Relaxed structures from a DFT study of the reaction RuO4 → RuO3* + O* at a full inhibitor layer of benzenethiol (bound by PhSH → C6H5S* + ½ H2; 2.8 per nm²), less one molecule per cell, on bare TiN(100)

They can include metastable forms and reference structures, such as a clean host or a free molecule. Learned potentials proposed many of the starting structures, and made any amorphous part.

A slab (C30H25N80O4RuS5Ti80, net moment 1.6 μB), relaxed in r2SCAN+rVV10 with the first 80 atoms held:
225
Lattice="13.3585 0 0 0 13.3585 0 0 0 27.5" pbc="T T F"
N 0 0 6
N 6.679 0 6
Ti 4.676 0.668 6
Ti 11.355 0.668 6
N 2.672 1.336 6
N 9.351 1.336 6
Ti 0.668 2.004 6
Ti 7.347 2.004 6
N 5.343 2.672 6
N 12.023 2.672 6
Ti 3.34 3.34 6
Ti 10.019 3.34 6
N 1.336 4.008 6
N 8.015 4.008 6
Ti 6.011 4.676 6
Ti 12.691 4.676 6
N 4.008 5.343 6
N 10.687 5.343 6
Ti 2.004 6.011 6
Ti 8.683 6.011 6
N 0 6.679 6
N 6.679 6.679 6
Ti 4.676 7.347 6
Ti 11.355 7.347 6
N 2.672 8.015 6
N 9.351 8.015 6
Ti 0.668 8.683 6
Ti 7.347 8.683 6
N 5.343 9.351 6
N 12.023 9.351 6
Ti 3.34 10.019 6
Ti 10.019 10.019 6
N 1.336 10.687 6
N 8.015 10.687 6
Ti 6.011 11.355 6
Ti 12.691 11.355 6
N 4.008 12.023 6
N 10.687 12.023 6
Ti 2.004 12.691 6
Ti 8.683 12.691 6
Ti 0 0 8.112
Ti 6.679 0 8.112
N 4.676 0.668 8.112
N 11.355 0.668 8.112
Ti 2.672 1.336 8.112
Ti 9.351 1.336 8.112
N 0.668 2.004 8.112
N 7.347 2.004 8.112
Ti 5.343 2.672 8.112
Ti 12.023 2.672 8.112
N 3.34 3.34 8.112
N 10.019 3.34 8.112
Ti 1.336 4.008 8.112
Ti 8.015 4.008 8.112
N 6.011 4.676 8.112
N 12.691 4.676 8.112
Ti 4.008 5.343 8.112
Ti 10.687 5.343 8.112
N 2.004 6.011 8.112
N 8.683 6.011 8.112
Ti 0 6.679 8.112
Ti 6.679 6.679 8.112
N 4.676 7.347 8.112
N 11.355 7.347 8.112
Ti 2.672 8.015 8.112
Ti 9.351 8.015 8.112
N 0.668 8.683 8.112
N 7.347 8.683 8.112
Ti 5.343 9.351 8.112
Ti 12.023 9.351 8.112
N 3.34 10.019 8.112
N 10.019 10.019 8.112
Ti 1.336 10.687 8.112
Ti 8.015 10.687 8.112
N 6.011 11.355 8.112
N 12.691 11.355 8.112
Ti 4.008 12.023 8.112
Ti 10.687 12.023 8.112
N 2.004 12.691 8.112
N 8.683 12.691 8.112
Ti 11.341 0.644 10.189
Ti 4.67 0.684 10.228
N 2.663 1.333 10.236
N 9.343 1.328 10.25
Ti 0.666 2.009 10.218
Ti 7.337 1.99 10.238
N 12.022 2.677 10.235
Ti 10.015 3.337 10.227
Ti 3.341 3.358 10.195
N 1.326 4.014 10.235
Ti 6.015 4.673 10.219
Ti 12.684 4.724 10.222
N 10.69 5.347 10.25
Ti 1.989 6.017 10.244
Ti 8.718 6.028 10.232
N 6.687 6.678 10.244
Ti 4.665 7.339 10.24
Ti 7.384 8.678 10.223
Ti 3.327 10.027 10.238
Ti 10.046 10.001 10.245
Ti 12.69 11.323 10.23
Ti 6.001 11.361 10.211
Ti 2.009 12.663 10.23
Ti 8.671 12.682 10.236
N 0.001 13.348 10.248
N 6.671 0.001 10.259
N 5.342 2.679 10.254
N 8.016 4.007 10.254
N 4.004 5.348 10.26
N 0 6.688 10.257
Ti 11.363 7.364 10.279
N 2.667 8.019 10.26
N 9.365 8.015 10.263
Ti 0.651 8.685 10.261
N 5.349 9.344 10.253
N 12.026 9.347 10.259
N 1.337 10.68 10.263
N 8.023 10.682 10.257
N 4.011 12.03 10.267
N 10.682 12.014 10.27
Ti 13.355 0.005 12.245
N 11.376 0.695 12.207
Ti 12.027 2.654 12.222
N 3.284 3.32 12.175
Ti 6.678 6.676 12.235
N 6.029 11.309 12.216
N 4.64 0.738 12.276
Ti 2.639 1.342 12.265
Ti 9.35 1.301 12.288
N 0.654 2.001 12.335
Ti 5.321 2.716 12.331
N 10.019 3.306 12.334
Ti 1.319 3.988 12.27
Ti 8.011 3.973 12.27
N 6.051 4.694 12.3
N 12.694 4.652 12.308
Ti 4.028 5.322 12.347
Ti 10.674 5.271 12.342
N 8.672 5.985 12.321
N 11.362 7.326 12.345
Ti 2.693 8 12.295
N 0.704 8.697 12.314
Ti 5.348 9.345 12.263
N 3.376 10.024 12.327
N 10.003 10.063 12.328
Ti 8.006 10.694 12.286
N 12.683 11.377 12.323
N 8.643 12.681 12.323
Ti 6.642 0.025 12.351
N 7.332 1.999 12.404
N 2.014 6.004 12.364
N 4.684 7.334 12.4
N 7.349 8.677 12.353
Ti 4.045 12.061 12.353
Ti 10.676 12.065 12.395
N 2.011 12.708 12.361
Ti 1.392 10.711 12.458
Ti 9.318 7.998 12.63
Ti 0.042 6.667 12.65
Ti 12.045 9.42 12.673
O 13.182 6.707 14.381
O 9.558 7.848 14.352
H 3.293 8.644 14.376
O 11.945 9.218 14.373
S 5.41 12.769 14.541
S 4.454 3.992 14.57
S 10.779 13.343 14.609
H 9.087 2.814 14.658
C 2.914 3.212 14.886
H 1.716 5.02 14.894
S 10.816 5.062 14.891
Ru 11.369 7.326 14.893
S 1.457 10.871 14.851
H 3.786 1.246 15.039
C 2.864 1.815 15.05
C 1.713 3.939 14.973
C 6.128 11.254 15.029
H 8.156 11.98 14.954
C 2.564 8.339 15.129
C 7.521 11.114 15.105
C 0.526 3.287 15.321
C 8.591 3.532 15.302
C 5.305 10.154 15.284
H 4.23 10.292 15.265
C 1.665 1.178 15.378
H 12.987 3.883 15.444
H 1.667 0.104 15.541
C 0.494 1.914 15.533
H 3.517 6.447 15.468
C 8.073 9.898 15.492
C 9.223 4.75 15.586
C 1.61 9.27 15.562
H 9.146 9.803 15.582
H 6.938 2.236 15.73
C 5.875 8.934 15.652
H 12.929 1.42 15.81
C 2.749 7.137 15.801
C 7.252 8.808 15.763
H 5.23 8.092 15.88
H 11.626 10.888 15.872
C 7.414 3.185 15.955
H 7.693 7.862 16.039
C 10.341 12.594 16.152
C 8.673 5.606 16.538
C 10.936 11.39 16.542
O 11.364 7.558 16.594
H 8.993 0.816 16.716
C 0.826 8.945 16.671
H 9.196 6.519 16.792
C 6.862 4.044 16.897
C 1.962 6.828 16.903
H 0.072 9.647 17.007
C 9.445 13.235 17.013
C 7.496 5.248 17.184
C 0.999 7.736 17.327
H 5.943 3.776 17.403
H 2.098 5.887 17.422
C 10.611 10.825 17.768
H 7.079 5.914 17.931
H 11.053 9.873 18.043
H 0.363 7.499 18.171
C 9.131 12.662 18.238
C 9.707 11.454 18.617
H 8.428 13.161 18.895
H 9.451 11.006 19.57

A slab (C24H20N80O4RuS4Ti80), relaxed in r2SCAN+rVV10 with the first 80 atoms held:
213
Lattice="13.3585 0 0 0 13.3585 0 0 0 25" pbc="T T F"
N 0 0 6
N 6.679 0 6
Ti 4.676 0.668 6
Ti 11.355 0.668 6
N 2.672 1.336 6
N 9.351 1.336 6
Ti 0.668 2.004 6
Ti 7.347 2.004 6
N 5.343 2.672 6
N 12.023 2.672 6
Ti 3.34 3.34 6
Ti 10.019 3.34 6
N 1.336 4.008 6
N 8.015 4.008 6
Ti 6.011 4.676 6
Ti 12.691 4.676 6
N 4.008 5.343 6
N 10.687 5.343 6
Ti 2.004 6.011 6
Ti 8.683 6.011 6
N 0 6.679 6
N 6.679 6.679 6
Ti 4.676 7.347 6
Ti 11.355 7.347 6
N 2.672 8.015 6
N 9.351 8.015 6
Ti 0.668 8.683 6
Ti 7.347 8.683 6
N 5.343 9.351 6
N 12.023 9.351 6
Ti 3.34 10.019 6
Ti 10.019 10.019 6
N 1.336 10.687 6
N 8.015 10.687 6
Ti 6.011 11.355 6
Ti 12.691 11.355 6
N 4.008 12.023 6
N 10.687 12.023 6
Ti 2.004 12.691 6
Ti 8.683 12.691 6
Ti 0 0 8.112
Ti 6.679 0 8.112
N 4.676 0.668 8.112
N 11.355 0.668 8.112
Ti 2.672 1.336 8.112
Ti 9.351 1.336 8.112
N 0.668 2.004 8.112
N 7.347 2.004 8.112
Ti 5.343 2.672 8.112
Ti 12.023 2.672 8.112
N 3.34 3.34 8.112
N 10.019 3.34 8.112
Ti 1.336 4.008 8.112
Ti 8.015 4.008 8.112
N 6.011 4.676 8.112
N 12.691 4.676 8.112
Ti 4.008 5.343 8.112
Ti 10.687 5.343 8.112
N 2.004 6.011 8.112
N 8.683 6.011 8.112
Ti 0 6.679 8.112
Ti 6.679 6.679 8.112
N 4.676 7.347 8.112
N 11.355 7.347 8.112
Ti 2.672 8.015 8.112
Ti 9.351 8.015 8.112
N 0.668 8.683 8.112
N 7.347 8.683 8.112
Ti 5.343 9.351 8.112
Ti 12.023 9.351 8.112
N 3.34 10.019 8.112
N 10.019 10.019 8.112
Ti 1.336 10.687 8.112
Ti 8.015 10.687 8.112
N 6.011 11.355 8.112
N 12.691 11.355 8.112
Ti 4.008 12.023 8.112
Ti 10.687 12.023 8.112
N 2.004 12.691 8.112
N 8.683 12.691 8.112
N 0.001 0.001 10.24
Ti 4.675 0.666 10.215
N 9.351 1.336 10.237
Ti 0.621 1.975 10.234
Ti 7.377 1.989 10.231
N 5.349 2.672 10.245
N 12.019 2.665 10.249
Ti 10.046 3.319 10.249
Ti 3.337 3.374 10.229
Ti 5.989 4.686 10.218
Ti 12.665 4.65 10.223
Ti 2.022 6.02 10.228
Ti 8.702 5.986 10.217
N 6.677 6.679 10.231
Ti 4.643 7.33 10.231
Ti 11.336 7.32 10.215
N 9.354 8.018 10.243
Ti 0.684 8.697 10.213
Ti 7.354 8.677 10.216
N 5.347 9.345 10.236
Ti 3.352 10.033 10.225
Ti 10.028 10.051 10.217
N 8.022 10.69 10.239
Ti 6.024 11.367 10.197
Ti 12.692 11.403 10.232
N 10.69 12.024 10.238
Ti 1.987 12.681 10.234
Ti 8.709 12.705 10.241
N 6.684 0.003 10.263
Ti 11.343 0.66 10.323
N 2.662 1.344 10.259
N 1.325 4.004 10.259
N 8.016 3.999 10.263
N 4.003 5.349 10.251
N 10.684 5.33 10.259
N 13.357 6.672 10.252
N 2.668 8.027 10.272
N 12.026 9.353 10.25
N 1.338 10.687 10.265
N 4.008 12.032 10.264
Ti 5.327 2.694 12.235
Ti 6.67 6.688 12.219
Ti 13.348 6.68 12.236
Ti 9.343 7.996 12.245
Ti 12.028 9.335 12.24
N 6.041 11.308 12.187
N 4.656 0.716 12.3
N 11.36 0.679 12.307
Ti 2.682 1.348 12.259
N 0.702 2.019 12.332
N 3.337 3.35 12.317
N 9.987 3.365 12.326
Ti 1.366 4.019 12.27
Ti 8.009 4.023 12.295
N 6.021 4.68 12.316
N 12.7 4.681 12.346
N 1.978 6.03 12.348
N 8.653 6.02 12.296
N 11.361 7.359 12.333
N 0.615 8.656 12.252
N 7.352 8.673 12.326
Ti 5.364 9.339 12.26
N 3.407 10.05 12.269
N 10.018 9.99 12.334
Ti 8.011 10.656 12.271
N 12.715 11.308 12.31
Ti 4.056 12.046 12.347
N 8.645 12.663 12.303
Ti 6.625 13.345 12.344
N 7.321 2.001 12.37
Ti 4.007 5.378 12.438
Ti 10.664 5.386 12.445
N 4.677 7.365 12.371
Ti 2.651 8.045 12.367
Ti 1.386 10.654 12.365
N 2.031 12.685 12.381
Ti 9.267 1.323 12.689
Ti 12.035 2.745 12.666
Ti 10.674 11.971 12.673
Ti 0.055 13.311 12.693
Ru 11.282 0.47 14.276
O 9.362 1.137 14.409
O 11.902 2.428 14.356
O 10.655 11.922 14.436
O 13.232 13.224 14.419
H 7.714 5.486 14.533
S 2.081 9.515 14.528
S 5.458 12.556 14.601
S 10.592 5.746 14.836
S 4.02 5.425 14.851
C 6.282 11.035 14.918
C 7.688 10.976 14.948
H 8.28 11.884 14.865
H 12.905 10.822 15.034
H 4.646 2.558 15.123
C 8.074 4.631 15.098
C 5.556 9.843 15.097
H 4.472 9.879 15.123
C 3.037 4.003 15.215
C 8.332 9.759 15.201
H 9.415 9.75 15.229
C 3.585 2.714 15.297
H 6.109 3.876 15.397
C 9.434 4.559 15.436
H 1.222 5.144 15.397
C 6.216 8.641 15.372
C 7.606 8.594 15.432
C 0.646 8.991 15.393
C 1.667 4.157 15.458
C 12.897 9.841 15.5
C 7.156 3.728 15.63
H 5.624 7.75 15.559
H 3.244 0.642 15.73
C 2.794 1.627 15.655
H 8.125 7.668 15.659
C 0.891 3.073 15.863
C 1.449 1.808 15.968
H 1.53 7.134 15.999
H 13.201 3.226 16.069
C 0.648 7.762 16.062
H 0.844 0.963 16.26
C 9.839 3.57 16.334
C 11.824 9.469 16.304
H 11.006 10.168 16.422
C 7.575 2.734 16.501
H 10.884 3.504 16.604
C 12.916 7.393 16.835
H 6.864 2.026 16.909
C 8.917 2.673 16.857
C 11.825 8.247 16.966
H 12.92 6.436 17.344
H 9.257 1.907 17.545
H 10.982 7.959 17.582

A slab (C24H20N80O4RuS4Ti80), relaxed in r2SCAN+rVV10 with the first 80 atoms held:
213
Lattice="13.3585 0 0 0 13.3585 0 0 0 25" pbc="T T F"
N 0 0 6
N 6.679 0 6
Ti 4.676 0.668 6
Ti 11.355 0.668 6
N 2.672 1.336 6
N 9.351 1.336 6
Ti 0.668 2.004 6
Ti 7.347 2.004 6
N 5.343 2.672 6
N 12.023 2.672 6
Ti 3.34 3.34 6
Ti 10.019 3.34 6
N 1.336 4.008 6
N 8.015 4.008 6
Ti 6.011 4.676 6
Ti 12.691 4.676 6
N 4.008 5.343 6
N 10.687 5.343 6
Ti 2.004 6.011 6
Ti 8.683 6.011 6
N 0 6.679 6
N 6.679 6.679 6
Ti 4.676 7.347 6
Ti 11.355 7.347 6
N 2.672 8.015 6
N 9.351 8.015 6
Ti 0.668 8.683 6
Ti 7.347 8.683 6
N 5.343 9.351 6
N 12.023 9.351 6
Ti 3.34 10.019 6
Ti 10.019 10.019 6
N 1.336 10.687 6
N 8.015 10.687 6
Ti 6.011 11.355 6
Ti 12.691 11.355 6
N 4.008 12.023 6
N 10.687 12.023 6
Ti 2.004 12.691 6
Ti 8.683 12.691 6
Ti 0 0 8.112
Ti 6.679 0 8.112
N 4.676 0.668 8.112
N 11.355 0.668 8.112
Ti 2.672 1.336 8.112
Ti 9.351 1.336 8.112
N 0.668 2.004 8.112
N 7.347 2.004 8.112
Ti 5.343 2.672 8.112
Ti 12.023 2.672 8.112
N 3.34 3.34 8.112
N 10.019 3.34 8.112
Ti 1.336 4.008 8.112
Ti 8.015 4.008 8.112
N 6.011 4.676 8.112
N 12.691 4.676 8.112
Ti 4.008 5.343 8.112
Ti 10.687 5.343 8.112
N 2.004 6.011 8.112
N 8.683 6.011 8.112
Ti 0 6.679 8.112
Ti 6.679 6.679 8.112
N 4.676 7.347 8.112
N 11.355 7.347 8.112
Ti 2.672 8.015 8.112
Ti 9.351 8.015 8.112
N 0.668 8.683 8.112
N 7.347 8.683 8.112
Ti 5.343 9.351 8.112
Ti 12.023 9.351 8.112
N 3.34 10.019 8.112
N 10.019 10.019 8.112
Ti 1.336 10.687 8.112
Ti 8.015 10.687 8.112
N 6.011 11.355 8.112
N 12.691 11.355 8.112
Ti 4.008 12.023 8.112
Ti 10.687 12.023 8.112
N 2.004 12.691 8.112
N 8.683 12.691 8.112
N 0.002 0.001 10.239
Ti 4.675 0.666 10.215
N 9.35 1.337 10.235
Ti 0.621 1.976 10.235
Ti 7.379 1.988 10.232
N 5.35 2.673 10.245
N 12.019 2.665 10.25
Ti 3.337 3.374 10.229
Ti 5.99 4.686 10.218
Ti 12.665 4.651 10.223
Ti 2.021 6.019 10.228
Ti 8.702 5.985 10.217
N 6.678 6.679 10.232
Ti 4.644 7.33 10.232
Ti 11.336 7.319 10.215
N 9.354 8.018 10.243
Ti 0.685 8.698 10.213
Ti 7.354 8.677 10.216
N 5.347 9.345 10.236
Ti 3.352 10.033 10.225
Ti 10.029 10.052 10.217
N 8.022 10.69 10.239
Ti 6.024 11.368 10.198
Ti 12.692 11.403 10.232
N 10.69 12.024 10.238
Ti 1.987 12.681 10.234
Ti 8.708 12.706 10.241
N 6.684 0.004 10.264
Ti 11.343 0.659 10.315
N 2.662 1.345 10.259
Ti 10.046 3.319 10.25
N 1.325 4.004 10.259
N 8.016 3.999 10.263
N 4.003 5.349 10.251
N 10.684 5.33 10.259
N 13.357 6.672 10.251
N 2.669 8.027 10.273
N 12.026 9.353 10.25
N 1.338 10.687 10.265
N 4.007 12.032 10.264
Ti 5.327 2.695 12.235
Ti 6.671 6.688 12.218
Ti 13.348 6.68 12.235
Ti 9.344 7.997 12.244
Ti 12.028 9.335 12.24
N 6.041 11.309 12.187
N 4.656 0.717 12.3
N 11.362 0.678 12.304
Ti 2.683 1.348 12.259
N 0.701 2.018 12.333
N 3.336 3.35 12.318
N 9.987 3.364 12.325
Ti 1.366 4.019 12.271
Ti 8.009 4.022 12.296
N 6.021 4.68 12.316
N 12.7 4.682 12.344
N 1.978 6.031 12.349
N 8.654 6.021 12.299
N 11.361 7.359 12.335
N 0.615 8.656 12.252
N 7.352 8.673 12.325
Ti 5.364 9.339 12.259
N 3.407 10.05 12.269
N 10.018 9.99 12.333
Ti 8.011 10.656 12.271
N 12.714 11.309 12.309
Ti 4.055 12.046 12.347
N 8.645 12.663 12.302
Ti 6.624 13.346 12.343
N 7.32 2.001 12.369
Ti 4.008 5.38 12.438
Ti 10.663 5.387 12.447
N 4.678 7.366 12.37
Ti 2.651 8.045 12.367
Ti 1.387 10.653 12.365
N 2.031 12.685 12.382
Ti 9.271 1.32 12.693
Ti 12.034 2.744 12.664
Ti 10.672 11.971 12.67
Ti 0.055 13.311 12.692
Ru 11.266 0.475 14.275
O 9.349 1.136 14.417
O 11.892 2.428 14.355
O 10.647 11.928 14.433
O 13.218 13.23 14.415
H 7.734 5.47 14.523
S 2.079 9.516 14.529
S 5.453 12.555 14.6
S 10.611 5.718 14.84
S 4.028 5.433 14.851
C 6.28 11.035 14.919
C 7.686 10.981 14.948
H 8.276 11.89 14.864
H 12.903 10.826 15.032
H 4.651 2.565 15.138
C 8.085 4.617 15.095
C 5.557 9.842 15.096
H 4.473 9.876 15.123
C 3.042 4.012 15.213
C 8.333 9.765 15.199
H 9.416 9.759 15.226
C 3.589 2.723 15.304
H 6.115 3.877 15.39
C 1.67 4.168 15.443
C 9.443 4.541 15.441
H 1.227 5.155 15.375
C 6.22 8.642 15.372
C 7.61 8.598 15.431
C 0.642 8.994 15.392
C 12.894 9.845 15.497
C 7.16 3.724 15.63
H 5.63 7.749 15.558
H 3.241 0.653 15.739
C 2.793 1.638 15.657
H 8.131 7.673 15.658
C 0.889 3.087 15.843
C 1.445 1.821 15.958
H 13.197 3.241 16.039
H 1.525 7.137 16.001
C 0.643 7.766 16.062
H 0.837 0.977 16.245
C 9.838 3.557 16.349
C 11.82 9.473 16.3
H 11.002 10.174 16.418
C 7.568 2.735 16.511
H 10.881 3.487 16.626
C 12.909 7.397 16.834
H 6.851 2.033 16.92
C 8.908 2.669 16.874
C 11.818 8.252 16.962
H 12.912 6.441 17.344
H 9.24 1.906 17.568
H 10.974 7.964 17.577

A slab (C24H20N80O4RuS4Ti80), relaxed in r2SCAN+rVV10 with the first 80 atoms held:
213
Lattice="13.3585 0 0 0 13.3585 0 0 0 25" pbc="T T F"
N 0 0 6
N 6.679 0 6
Ti 4.676 0.668 6
Ti 11.355 0.668 6
N 2.672 1.336 6
N 9.351 1.336 6
Ti 0.668 2.004 6
Ti 7.347 2.004 6
N 5.343 2.672 6
N 12.023 2.672 6
Ti 3.34 3.34 6
Ti 10.019 3.34 6
N 1.336 4.008 6
N 8.015 4.008 6
Ti 6.011 4.676 6
Ti 12.691 4.676 6
N 4.008 5.343 6
N 10.687 5.343 6
Ti 2.004 6.011 6
Ti 8.683 6.011 6
N 0 6.679 6
N 6.679 6.679 6
Ti 4.676 7.347 6
Ti 11.355 7.347 6
N 2.672 8.015 6
N 9.351 8.015 6
Ti 0.668 8.683 6
Ti 7.347 8.683 6
N 5.343 9.351 6
N 12.023 9.351 6
Ti 3.34 10.019 6
Ti 10.019 10.019 6
N 1.336 10.687 6
N 8.015 10.687 6
Ti 6.011 11.355 6
Ti 12.691 11.355 6
N 4.008 12.023 6
N 10.687 12.023 6
Ti 2.004 12.691 6
Ti 8.683 12.691 6
Ti 0 0 8.112
Ti 6.679 0 8.112
N 4.676 0.668 8.112
N 11.355 0.668 8.112
Ti 2.672 1.336 8.112
Ti 9.351 1.336 8.112
N 0.668 2.004 8.112
N 7.347 2.004 8.112
Ti 5.343 2.672 8.112
Ti 12.023 2.672 8.112
N 3.34 3.34 8.112
N 10.019 3.34 8.112
Ti 1.336 4.008 8.112
Ti 8.015 4.008 8.112
N 6.011 4.676 8.112
N 12.691 4.676 8.112
Ti 4.008 5.343 8.112
Ti 10.687 5.343 8.112
N 2.004 6.011 8.112
N 8.683 6.011 8.112
Ti 0 6.679 8.112
Ti 6.679 6.679 8.112
N 4.676 7.347 8.112
N 11.355 7.347 8.112
Ti 2.672 8.015 8.112
Ti 9.351 8.015 8.112
N 0.668 8.683 8.112
N 7.347 8.683 8.112
Ti 5.343 9.351 8.112
Ti 12.023 9.351 8.112
N 3.34 10.019 8.112
N 10.019 10.019 8.112
Ti 1.336 10.687 8.112
Ti 8.015 10.687 8.112
N 6.011 11.355 8.112
N 12.691 11.355 8.112
Ti 4.008 12.023 8.112
Ti 10.687 12.023 8.112
N 2.004 12.691 8.112
N 8.683 12.691 8.112
N 0.002 0 10.241
Ti 4.673 0.668 10.202
N 9.351 1.331 10.239
Ti 0.615 1.976 10.229
Ti 7.372 1.976 10.225
N 5.347 2.675 10.242
N 12.019 2.666 10.245
Ti 10.044 3.304 10.236
Ti 3.331 3.378 10.229
Ti 12.671 4.648 10.219
Ti 5.987 4.688 10.215
N 4.003 5.349 10.249
Ti 2.027 6.021 10.216
Ti 8.693 5.999 10.206
N -0.001 6.674 10.246
N 6.674 6.677 10.241
Ti 4.646 7.327 10.226
Ti 11.33 7.344 10.207
Ti 0.687 8.702 10.211
Ti 7.374 8.662 10.236
N 5.355 9.344 10.241
Ti 3.349 10.037 10.219
Ti 10.031 10.035 10.229
Ti 6.022 11.372 10.208
Ti 12.69 11.404 10.235
N 10.69 12.019 10.239
Ti 1.991 12.68 10.236
Ti 8.715 12.704 10.235
N 6.683 -0.001 10.263
Ti 11.344 0.66 10.319
N 2.66 1.347 10.255
N 1.324 4.005 10.255
N 8.013 3.996 10.258
N 10.683 5.334 10.254
N 2.672 8.029 10.271
N 9.356 8.013 10.27
N 12.031 9.359 10.253
N 1.339 10.69 10.265
N 8.023 10.685 10.255
N 4.01 12.033 10.266
N 4.644 0.735 12.248
Ti 2.676 1.358 12.25
Ti 5.324 2.702 12.229
N 8.62 5.979 12.222
Ti 0.002 6.685 12.221
Ti 6.673 6.671 12.244
Ti 5.364 9.341 12.233
N 6.048 11.299 12.246
N 11.367 0.671 12.309
N 0.695 2.024 12.333
N 3.334 3.353 12.317
N 9.994 3.362 12.304
Ti 1.352 4.023 12.269
Ti 8.008 4.006 12.276
N 6.015 4.674 12.331
Ti 10.676 5.388 12.341
N 1.97 6.032 12.319
N 11.4 7.368 12.274
N 0.63 8.66 12.254
Ti 12.038 9.338 12.253
N 3.417 10.054 12.266
Ti 8.013 10.655 12.259
N 12.717 11.316 12.313
N 8.641 12.659 12.313
Ti 6.627 13.352 12.349
N 7.32 2.002 12.363
N 12.685 4.693 12.372
Ti 4 5.375 12.435
N 4.678 7.365 12.369
Ti 2.656 8.045 12.366
Ti 9.36 7.964 12.357
N 7.357 8.663 12.403
N 10.02 9.983 12.359
Ti 1.395 10.653 12.364
Ti 4.059 12.05 12.354
N 2.031 12.691 12.386
Ti 9.282 1.308 12.678
Ti 12.022 2.749 12.663
Ti 10.668 11.971 12.689
Ti 0.067 13.316 12.692
Ru 11.227 0.532 14.28
O 9.313 1.2 14.426
O 11.826 2.5 14.364
O 10.649 11.96 14.445
O 13.191 13.287 14.405
S 10.087 6.501 14.538
S 2.123 9.51 14.536
S 5.335 12.867 14.524
H 9.569 3.632 14.748
H 12.755 10.523 14.743
S 3.836 5.5 14.816
H 4.475 2.669 15.109
C 8.708 4.18 15.113
C 8.716 5.583 15.144
C 2.851 4.089 15.198
H 8.12 12.612 15.158
C 3.414 2.807 15.303
C 12.834 9.585 15.288
C 6.228 11.569 15.302
H 1.043 5.232 15.408
C 0.703 8.911 15.377
C 1.488 4.246 15.477
C 7.604 11.722 15.508
H 4.512 10.3 15.613
C 2.64 1.728 15.716
H 7.692 2.392 15.689
C 7.659 3.475 15.712
C 7.645 6.259 15.739
H 7.641 7.341 15.741
H 3.098 0.749 15.805
C 5.579 10.418 15.765
C 0.731 3.169 15.938
H 10.801 9.653 15.919
C 11.741 9.126 16.014
C 1.302 1.913 16.061
H 13.047 3.321 16.178
C 0.811 7.781 16.193
C 8.305 10.761 16.227
H 1.765 7.269 16.261
H 0.712 1.072 16.394
C 6.639 4.154 16.362
C 6.637 5.547 16.371
H 9.359 10.926 16.405
C 6.296 9.461 16.473
C 7.654 9.638 16.724
C 11.857 8.014 16.839
H 5.777 8.586 16.848
H 5.844 3.61 16.857
H 5.833 6.078 16.863
C 13.072 7.344 16.924
H 8.202 8.906 17.306
H 11.002 7.66 17.4
H 13.169 6.472 17.561
